Relaxed surfaces of LaBa3GaIr2O12 (R3m)

Miller indices refer to the conventional cell with roughly a = 5.6 Å, c = 27.2 Å. A slab's termination, or an adsorbate's site, needn't be the most stable one. Unless it was free, the lattice is the bulk crystal's, which may come from another functional.

A (0001) slab (12 Ba, 4 Ga, 8 Ir, 4 La and 48 O atoms), relaxed in r2SCAN with the first 36 atoms held:
76
Lattice="5.6528 0 0 0 9.7446 0 0 0 31.724" pbc="T T F"
Ba 0 3.28 12.508
Ba 2.826 8.153 12.508
O 1.362 0.815 12.631
O 4.291 0.815 12.631
O 2.826 3.342 12.597
O 1.465 5.687 12.631
O 4.188 5.687 12.631
O 0 8.214 12.597
Ir 2.826 1.667 13.723
Ir 0 6.539 13.723
O 2.826 0.098 14.725
O 1.469 2.495 14.705
O 4.184 2.495 14.705
O 0 4.97 14.725
O 1.357 7.367 14.705
O 4.296 7.367 14.705
La 2.826 4.855 14.835
La 0 9.727 14.835
Ba 0 3.281 16.889
Ba 2.826 8.153 16.889
O 1.453 0.876 17.008
O 4.2 0.876 17.008
O 2.826 3.255 17.005
O 1.373 5.748 17.008
O 4.279 5.748 17.008
O 0 8.127 17.005
Ir 2.826 1.668 18.008
Ir 0 6.541 18.008
Ba 0 0.047 19.206
O 2.826 0.053 19.231
O 1.426 2.478 19.226
O 4.226 2.478 19.226
O 0 4.925 19.231
Ba 2.826 4.919 19.206
O 1.4 7.35 19.226
O 4.253 7.35 19.226
Ba 0 0.032 7.866
Ba 2.826 4.904 7.866
O 1.346 2.504 8.026
O 4.306 2.504 8.026
O 0 4.83 8.013
O 1.481 7.376 8.026
O 4.173 7.376 8.026
O 2.827 9.702 8.013
Ir 0 3.283 9.015
Ir 2.827 8.155 9.015
O 0 1.65 10.24
Ba 2.827 1.659 10.161
O 1.416 4.102 10.23
O 4.236 4.101 10.23
Ba 0 6.531 10.161
O 2.827 6.522 10.24
O 1.41 8.974 10.23
O 4.243 8.974 10.23
Ga 0 0.034 11.33
Ga 2.826 4.906 11.33
Ga 0 3.293 20.281
Ga 2.827 8.165 20.281
Ba 2.824 1.675 21.52
Ba 5.65 6.548 21.52
O 0.134 1.735 21.608
O 4.221 3.967 21.618
O 1.29 4.196 21.618
O 2.96 6.608 21.608
O 1.395 8.84 21.618
O 4.116 9.068 21.618
Ir 5.651 0.053 22.771
Ir 2.825 4.926 22.771
La 5.65 3.306 23.551
La 2.823 8.178 23.551
O 1.503 0.543 23.77
O 4.482 1.125 23.766
O 2.49 3.39 23.774
O 4.33 5.415 23.77
O 1.656 5.997 23.766
O 5.316 8.262 23.774

A (10-17) slab (12 Ba, 4 Ga, 8 Ir, 4 La and 48 O atoms, net moment 0.9 μB), relaxed in r2SCAN with the first 37 atoms held:
76
Lattice="5.6528 0 0 -2.8264 14.4838 0 0 0 30.1194" pbc="T T F"
O 0 6.594 12.156
Ir 0 8.619 12.2
Ba 2.826 10.578 12.324
O 0 10.486 12.398
O 1.357 0.654 13.147
O 4.296 0.654 13.147
O 1.362 4.444 13.502
O 4.291 4.444 13.502
O -1.4 8.499 13.657
O 1.4 8.499 13.657
O -1.453 12.438 13.948
O 1.453 12.438 13.948
La 0 2.424 14.714
O 2.826 2.582 14.699
Ir 2.826 4.435 14.887
Ba 0 6.453 14.936
O 2.826 6.446 15.044
Ga 2.826 8.447 15.038
Ba 0 10.425 15.157
O 2.826 10.414 15.18
Ir 2.826 12.439 15.224
Ba 0 14.398 15.348
O 2.826 14.306 15.422
O 1.469 4.474 16.171
O 4.184 4.474 16.171
O -1.465 8.264 16.526
O 1.465 8.264 16.526
O -1.426 12.319 16.681
O 1.426 12.319 16.681
O 1.453 1.775 16.972
O 4.2 1.775 16.972
La 2.826 6.244 17.738
O 0 6.403 17.723
Ir 0 8.255 17.911
Ba 2.826 10.274 17.96
O 0 10.267 18.068
Ga 0 12.267 18.062
O 1.457 4.829 7.806
O 4.195 4.829 7.806
Ir 2.826 4.772 8.986
Ba 0 2.743 9.087
O 2.826 2.957 9.21
Ba 0 6.778 9.298
O 2.826 6.548 9.409
O 1.427 0.633 10.531
O 4.226 0.633 10.531
O 1.362 4.686 10.545
O 4.291 4.686 10.545
O -1.34 8.627 10.933
O 1.34 8.627 10.933
O 2.826 13.191 11.651
Ir 0 0.578 11.762
Ba 2.826 2.693 11.852
Ga 0 4.624 11.933
La 0 13.588 11.95
O 0 2.61 11.972
Ba 2.826 6.612 12.073
Ba 2.826 14.147 18.011
Ir 2.826 1.862 18.287
Ba 0 3.731 18.263
O 0 14.33 18.368
O 2.826 3.779 18.48
O -1.348 8.183 19.193
O 1.348 8.183 19.193
O -1.345 12.146 19.529
O 1.345 12.146 19.529
O 1.479 1.853 19.879
O 4.174 1.853 19.879
Ga 0 1.196 20.563
La 0 10.263 20.586
O 2.826 10.118 20.652
Ir 2.826 11.947 20.985
Ba 0 13.951 21.15
O 2.826 14.102 21.358
O -1.357 11.788 22.086
O 1.357 11.788 22.086
